Relaxed structures from a DFT study of an O vacancy near the interface of Al2O3 on Si(001)

They can include metastable forms and reference structures, such as a clean host or a free molecule. Learned potentials proposed many of the starting structures, and made any amorphous part.

A reaction's end (Al54H5O92Si104, charge +1), relaxed in HSE06:
255
Lattice="10.8885 0 0 0 10.8885 0 0.0498 0.3116 31.9149" pbc="T T T"
O 1.434 4.219 0.071
O 4.025 7.069 0.131
Si 0.226 5.274 0.544
Si 6.008 10.414 0.523
Si 8.361 2.566 0.569
Si 5.101 5.906 0.559
Si 10.68 0.433 0.703
Si 2.548 3.166 0.714
Si 7.728 8.746 0.663
Si 3.042 8.224 0.756
Si 1.377 6.932 1.824
Si 6.868 1.316 1.859
Si 9.556 4.147 1.89
Si 6.799 6.955 1.855
Si 9.486 9.679 1.897
Si 1.423 1.528 1.976
Si 4.101 4.315 1.99
Si 4.317 9.654 2.02
Si 2.837 0.129 3.236
Si 5.511 2.815 3.153
Si 8.197 5.569 3.169
Si 0.03 8.293 3.175
Si 10.888 2.833 3.329
Si 2.704 5.63 3.316
Si 8.206 0.113 3.357
Si 5.545 8.244 3.385
Si 6.853 4.188 4.542
Si 1.417 9.645 4.547
Si 4.154 1.512 4.59
Si 1.382 4.218 4.639
Si 9.556 6.932 4.555
Si 9.565 1.473 4.686
Si 4.105 6.929 4.671
Si 6.886 9.615 4.705
Si 5.49 5.53 5.94
Si 0.073 0.094 5.955
Si 5.489 0.129 5.965
Si 2.77 2.844 5.953
Si 8.189 2.86 5.97
Si 0.02 5.585 5.954
Si 2.747 8.306 5.969
Si 8.249 8.254 6.002
Si 1.419 1.465 7.312
Si 6.845 1.481 7.33
Si 4.133 4.191 7.306
Si 9.564 4.213 7.315
Si 1.399 6.929 7.318
Si 6.852 6.89 7.314
Si 9.612 9.631 7.324
Si 4.122 9.654 7.313
Si 5.489 8.276 8.649
Si 2.769 0.105 8.673
Si 8.233 0.107 8.656
Si 0.038 2.829 8.653
Si 5.475 2.839 8.668
Si 2.775 5.552 8.652
Si 8.216 5.554 8.68
Si 0.059 8.282 8.684
Si 4.119 1.472 10.01
Si 9.573 1.467 10.036
Si 1.406 4.189 10.003
Si 6.859 4.181 10.011
Si 4.142 6.905 10.014
Si 9.58 6.929 10.021
Si 1.417 9.63 10.037
Si 6.872 9.626 10.006
Si 5.527 0.141 11.325
Si 2.736 2.803 11.36
Si 8.19 2.824 11.385
Si 0.053 5.563 11.351
Si 5.54 5.561 11.359
Si 2.765 8.242 11.368
Si 8.22 8.266 11.39
Si 0.048 10.984 11.387
Si 4.168 4.154 12.625
Si 4.173 9.643 12.607
Si 9.548 4.23 12.687
Si 1.405 6.879 12.749
Si 1.368 1.467 12.763
Si 6.843 1.465 12.773
Si 6.911 6.878 12.775
Si 9.578 9.623 12.752
Si 2.837 5.458 13.979
Si 5.521 8.324 13.973
Si 2.817 10.939 13.981
Si 5.448 2.854 14.092
Si 10.824 2.874 14.061
Si 10.899 8.225 14.114
Si 8.23 11.001 14.12
Si 8.277 5.512 14.194
Si 4.167 6.921 15.222
Si 1.466 4.105 15.338
Si 1.443 9.616 15.336
Si 4.084 1.442 15.401
Si 6.888 9.584 15.426
Si 9.474 1.565 15.53
Si 6.804 4.173 15.523
Si 9.634 6.872 15.628
Si 0.47 0.534 16.422
Si 5.608 0.205 16.65
Si 2.175 2.207 16.569
Si 5.731 5.933 16.638
Si 2.666 8.053 16.573
Si 0.536 5.714 16.726
Si 8.036 8.114 16.894
Si 7.795 2.578 17
O 1.57 6.936 17.133
O 6.891 6.967 17.243
O 6.741 1.241 17.465
H 4.987 5.41 17.798
O 3.563 8.592 17.776
H 4.878 10.524 17.789
H 0.204 0.229 17.864
O 2.169 2.314 18.247
O 0.457 4.968 18.196
O 8.585 8.88 18.224
O 7.989 2.948 18.581
Al 7.098 1.174 19.336
Al 1.071 3.575 19.302
Al 1.732 0.839 19.367
O 1.718 10.002 19.36
Al 3.639 8.355 19.466
O 5.414 7.709 19.589
O 2.487 4.644 19.689
Al 1.131 6.031 19.703
O 8.668 0.475 19.824
O 0.377 1.965 19.801
O 7.889 5.621 19.811
Al 8.972 9.575 19.776
O 5.448 4.759 19.883
O 6.113 10.632 19.869
Al 6.251 6.257 20.05
O 10.674 7.241 20.024
O 2.234 7.435 20.023
Al 7.428 3.806 20.233
O 6.37 2.31 20.427
Al 0.979 8.77 20.412
O 3.063 1.134 20.529
O 0.212 4.678 20.55
Al 9.094 6.676 20.607
Al 4.564 0.217 20.721
Al 9.811 1.567 20.736
Al 3.926 4.512 20.652
Al 5.995 8.98 20.714
O 8.134 8.301 20.843
O 4.173 9.409 20.79
O 10.372 9.723 20.787
O 8.93 3.067 21.11
O 4.156 3.18 21.77
O 6.189 6.647 21.805
Al 2.948 1.93 22.145
O 6.918 4.099 22.099
Al 10.432 4.627 22.146
O 3.46 5.654 22.05
O 10.522 0.95 22.225
Al 5.817 2.558 22.232
O 9.053 5.806 22.169
O 1.451 9.173 22.171
O 5.065 0.837 22.275
O 1.622 3.17 22.378
O 6.467 9.364 22.365
Al 10.746 10.036 22.609
Al 4.745 6.602 22.798
Al 8.156 8.596 22.785
Al 8.339 3.165 22.946
O 7.348 1.718 22.98
Al 2.228 4.73 22.981
O 0.751 5.699 23.011
Al 7.242 5.655 23.101
O 9.97 8.332 23.093
Al 6.68 10.982 23.114
O 2.12 0.915 23.315
O 10.099 3.32 23.327
Al 0.518 2.041 23.412
O 4.125 8.114 23.408
Al 2.465 8.755 23.491
O 8.351 10.262 23.496
Al 10.895 7.053 23.948
O 7.617 7.305 23.909
O 5.514 5.632 24.025
O 5.302 2.78 24.093
O 8.006 4.438 24.282
O 10.907 10.592 24.382
O 2.996 4.2 24.453
O 1.474 7.822 24.61
O 5.659 10.78 24.625
Al 4.786 9.23 24.691
Al 4.754 4.28 24.767
O 3.067 9.751 24.892
Al 9.24 10.461 25.009
Al 1.873 0.444 25.088
Al 4.964 1.431 25.149
O 0.954 2.16 25.217
O 10.261 6.176 25.344
Al 8.878 5.102 25.621
Al 7.415 7.721 25.618
O 3.309 1.558 25.658
O 5.738 8.307 25.821
Al 2.296 3.177 25.855
O 8.534 9.072 25.907
O 8.642 0.748 26.179
Al 1.963 8.475 26.263
O 7.732 6.176 26.446
O 4.486 4.356 26.531
O 5.808 1.962 26.614
O 1.849 4.921 26.589
O 1.349 10.242 26.558
O 9.854 4.241 26.827
O 3.451 7.465 26.806
Al 0.277 5.755 26.942
Al 3.394 5.726 27.124
Al 7.356 1.363 27.156
O 0.768 7.528 27.211
Al 5.222 8.095 27.591
Al 8.191 9.667 27.59
O 2.721 2.878 27.741
Al 4.71 2.865 27.734
Al 0.37 10.833 27.895
Al 9.649 2.965 27.996
O 7.195 8.274 27.96
O 9.898 9.706 28.126
O 7.934 2.652 28.168
Al 7.613 6.566 28.214
O 7.038 10.901 28.224
O 5.613 6.472 28.278
O 10.599 1.518 28.38
O 4.657 9.446 28.45
O 9.441 6.858 28.55
Al 10.649 8.099 28.56
O 0.504 5.218 28.696
O 4.403 1.363 28.826
Al 1.889 4.184 28.874
O 3.302 5.257 28.889
Al 2.678 1.545 28.983
O 5.596 3.754 29.002
O 1.796 10.94 29.014
Al 5.439 10.779 29.168
O 7.953 5.203 29.306
Al 4.984 5.36 29.469
Al 7.286 3.614 29.554
Al 9.807 5.382 29.64
O 9.878 3.504 29.685
O 1.622 2.701 29.904
O 0.623 8.559 29.921
Al 10.831 2.078 30.211
Al 1.415 9.932 30.445
O 5.728 10.929 30.871
O 0.377 0.417 31.059
O 5.533 5.545 31.066
O 7.534 3.144 31.175
O 10.291 5.991 31.182
H 8.199 8.682 31.196
H 3.397 2.85 31.542
O 2.623 9.615 31.574
O 9.785 1.985 31.9

A reaction's end (Al54H5O92Si104, charge +1), relaxed in HSE06:
255
Lattice="10.8885 0 0 0 10.8885 0 0.0498 0.3116 31.9149" pbc="T T T"
O 1.425 4.214 0.08
O 3.999 7.061 0.141
Si 5.985 10.407 0.511
Si 8.348 2.561 0.561
Si 0.218 5.27 0.556
Si 5.08 5.901 0.558
Si 10.668 0.432 0.701
Si 2.534 3.16 0.734
Si 7.707 8.741 0.667
Si 3.017 8.221 0.758
Si 1.356 6.931 1.84
Si 6.844 1.313 1.851
Si 9.536 4.144 1.892
Si 6.775 6.954 1.864
Si 9.467 9.678 1.898
Si 1.4 1.527 1.991
Si 4.083 4.315 2.003
Si 4.294 9.655 2.019
Si 2.815 0.126 3.248
Si 5.489 2.808 3.162
Si 8.174 5.566 3.176
Si 10.891 8.29 3.188
Si 10.862 2.833 3.34
Si 2.683 5.628 3.331
Si 8.178 0.111 3.359
Si 5.517 8.245 3.392
Si 6.827 4.187 4.549
Si 4.128 1.509 4.607
Si 9.527 6.93 4.571
Si 1.389 9.645 4.559
Si 9.534 1.473 4.692
Si 1.354 4.218 4.656
Si 4.079 6.932 4.684
Si 6.856 9.616 4.719
Si 5.462 5.528 5.949
Si 0.041 0.095 5.965
Si 5.458 0.127 5.992
Si 2.74 2.842 5.972
Si 8.16 2.86 5.98
Si 10.878 5.583 5.976
Si 2.717 8.306 5.984
Si 8.216 8.252 6.021
Si 1.382 1.464 7.332
Si 6.819 1.488 7.348
Si 4.104 4.194 7.321
Si 9.528 4.209 7.335
Si 1.368 6.934 7.337
Si 6.815 6.885 7.335
Si 4.082 9.65 7.342
Si 9.58 9.637 7.34
Si 2.722 0.101 8.703
Si 8.202 0.113 8.677
Si 5.446 2.846 8.688
Si 10.886 2.824 8.678
Si 8.175 5.546 8.705
Si 2.746 5.557 8.669
Si 0.028 8.291 8.703
Si 5.448 8.265 8.678
Si 4.089 1.472 10.019
Si 1.371 4.194 10.01
Si 9.537 6.94 10.027
Si 6.832 9.631 10.016
Si 9.539 1.463 10.077
Si 6.817 4.181 10.058
Si 4.099 6.899 10.059
Si 1.366 9.634 10.088
Si 5.481 0.13 11.342
Si 0.017 5.58 11.345
Si 2.705 2.805 11.356
Si 8.141 2.805 11.43
Si 5.498 5.56 11.421
Si 2.726 8.248 11.417
Si 8.181 8.28 11.398
Si 10.882 10.982 11.46
Si 4.119 4.123 12.667
Si 9.519 4.248 12.671
Si 4.139 9.651 12.66
Si 6.792 1.417 12.817
Si 1.376 1.473 12.78
Si 1.34 6.889 12.781
Si 6.868 6.933 12.804
Si 9.491 9.613 12.824
Si 10.828 2.904 14.014
Si 2.777 5.456 13.988
Si 2.81 10.956 14.049
Si 5.362 2.763 14.127
Si 5.508 8.383 14.066
Si 8.259 5.563 14.161
Si 10.837 8.231 14.176
Si 8.099 10.928 14.237
Si 4.072 6.973 15.204
Si 9.474 1.568 15.404
Si 1.412 4.132 15.362
Si 6.772 4.181 15.375
Si 1.388 9.649 15.371
Si 4.094 1.347 15.573
Si 9.559 6.876 15.697
Si 6.685 9.637 15.721
Si 0.419 0.587 16.426
Si 5.616 5.845 16.5
Si 2.157 2.228 16.558
Si 2.627 8.116 16.619
Si 7.889 2.683 16.777
Si 0.507 5.751 16.765
Si 7.943 8.076 17.026
Si 5.467 0.253 17.239
O 1.536 6.986 17.153
O 6.859 1.388 17.403
O 6.789 6.775 17.411
H 4.905 5.3 17.694
O 3.577 8.641 17.797
H 0.079 0.321 17.855
O 2.192 2.333 18.232
O 0.481 5.007 18.229
O 8.24 3.128 18.325
O 8.458 8.702 18.426
Al 7.513 1.658 19.074
Al 6.363 6.216 19.16
Al 1.685 0.861 19.322
Al 1.167 3.628 19.282
O 1.538 10.047 19.311
Al 3.739 8.276 19.473
O 2.616 4.685 19.59
O 5.417 7.58 19.604
O 8.79 0.651 19.71
O 7.96 5.692 19.737
Al 1.183 6.072 19.731
O 0.426 2.059 19.791
O 5.619 4.764 19.797
Al 8.655 9.658 19.932
O 2.25 7.49 20.016
O 10.695 7.23 20.079
O 6.574 2.378 20.306
O 6.84 10.034 20.252
Al 7.405 4.031 20.367
Al 0.874 8.801 20.378
O 3.014 1.048 20.515
Al 4.524 11.036 20.478
Al 4.051 4.501 20.566
O 0.376 4.695 20.594
Al 9.881 1.673 20.726
Al 9.098 6.714 20.672
O 4.33 9.352 20.752
O 10.19 9.682 20.817
H 6.755 10.835 20.784
O 8.989 3.191 21.107
O 8.112 8.174 21.129
Al 6.068 8.456 21.121
O 4.236 3.059 21.585
O 5.408 0.701 21.912
O 6.133 6.754 21.906
Al 2.893 1.965 22.043
O 3.486 5.517 22
Al 5.889 2.491 22.135
O 6.888 4.114 22.125
Al 10.455 4.593 22.128
O 1.401 9.22 22.127
O 10.59 0.975 22.16
O 9.055 5.735 22.16
O 1.619 3.169 22.349
Al 10.683 10.049 22.566
Al 4.686 6.498 22.809
O 6.307 9.198 22.819
O 7.416 1.734 22.965
Al 8.373 3.199 22.976
Al 2.213 4.713 22.959
O 0.758 5.688 23.042
Al 8.24 8.49 22.961
Al 7.202 5.673 23.141
Al 6.758 10.973 23.11
O 10.027 8.315 23.194
O 2.212 0.963 23.296
O 10.133 3.291 23.347
O 4.004 7.997 23.306
O 8.445 10.272 23.342
Al 0.541 1.984 23.441
Al 2.444 8.796 23.442
O 5.252 2.706 23.98
O 5.5 5.572 24.039
Al 0.055 7.037 24.001
O 7.718 7.183 24.029
O 8.005 4.411 24.297
Al 4.986 9.203 24.329
O 10.914 10.694 24.321
O 2.993 4.172 24.424
O 1.501 7.868 24.62
O 5.733 10.858 24.583
Al 4.746 4.203 24.728
O 3.206 9.824 24.704
Al 9.273 10.474 24.927
Al 2.038 0.44 25.053
Al 5.002 1.429 25.148
O 1.011 2.128 25.229
O 10.286 6.165 25.376
Al 8.889 5.097 25.62
O 3.37 1.584 25.704
Al 7.42 7.708 25.716
O 5.723 8.308 25.682
O 8.592 9.063 25.752
Al 2.312 3.179 25.859
O 8.604 0.637 26.2
Al 2 8.446 26.263
O 4.481 4.335 26.498
O 7.733 6.107 26.476
O 1.459 10.225 26.501
O 5.855 2.019 26.585
O 1.855 4.918 26.56
O 9.88 4.228 26.823
O 3.475 7.441 26.79
Al 0.291 5.739 26.947
Al 3.39 5.702 27.087
Al 7.361 1.378 27.169
O 0.801 7.515 27.218
Al 8.242 9.76 27.411
Al 5.188 8.112 27.451
Al 4.723 2.876 27.716
O 7.27 8.286 27.697
O 2.731 2.898 27.758
Al 0.434 10.843 27.821
Al 9.683 2.973 28.005
O 9.945 9.723 28.001
O 7.968 2.654 28.17
Al 7.624 6.584 28.204
O 7.057 10.899 28.214
O 5.667 6.55 28.291
O 10.639 1.52 28.352
O 4.699 9.436 28.396
Al 10.644 8.125 28.52
O 9.445 6.878 28.56
O 0.524 5.214 28.701
O 4.433 1.365 28.8
Al 1.916 4.19 28.903
O 3.327 5.275 28.861
Al 2.706 1.55 28.979
O 5.615 3.786 28.97
O 1.819 10.944 28.992
Al 5.46 10.763 29.14
O 7.968 5.219 29.316
Al 5.011 5.403 29.441
Al 7.298 3.629 29.543
Al 9.819 5.396 29.643
O 9.903 3.504 29.693
O 1.648 2.696 29.919
O 0.579 8.597 29.9
Al 10.854 2.074 30.205
Al 1.407 9.944 30.427
O 5.707 10.906 30.855
O 0.385 0.429 31.058
O 5.515 5.551 31.06
O 7.53 3.142 31.162
O 10.298 5.997 31.188
H 8.179 8.669 31.202
H 3.392 2.837 31.572
O 2.601 9.598 31.563
O 9.773 1.979 31.901
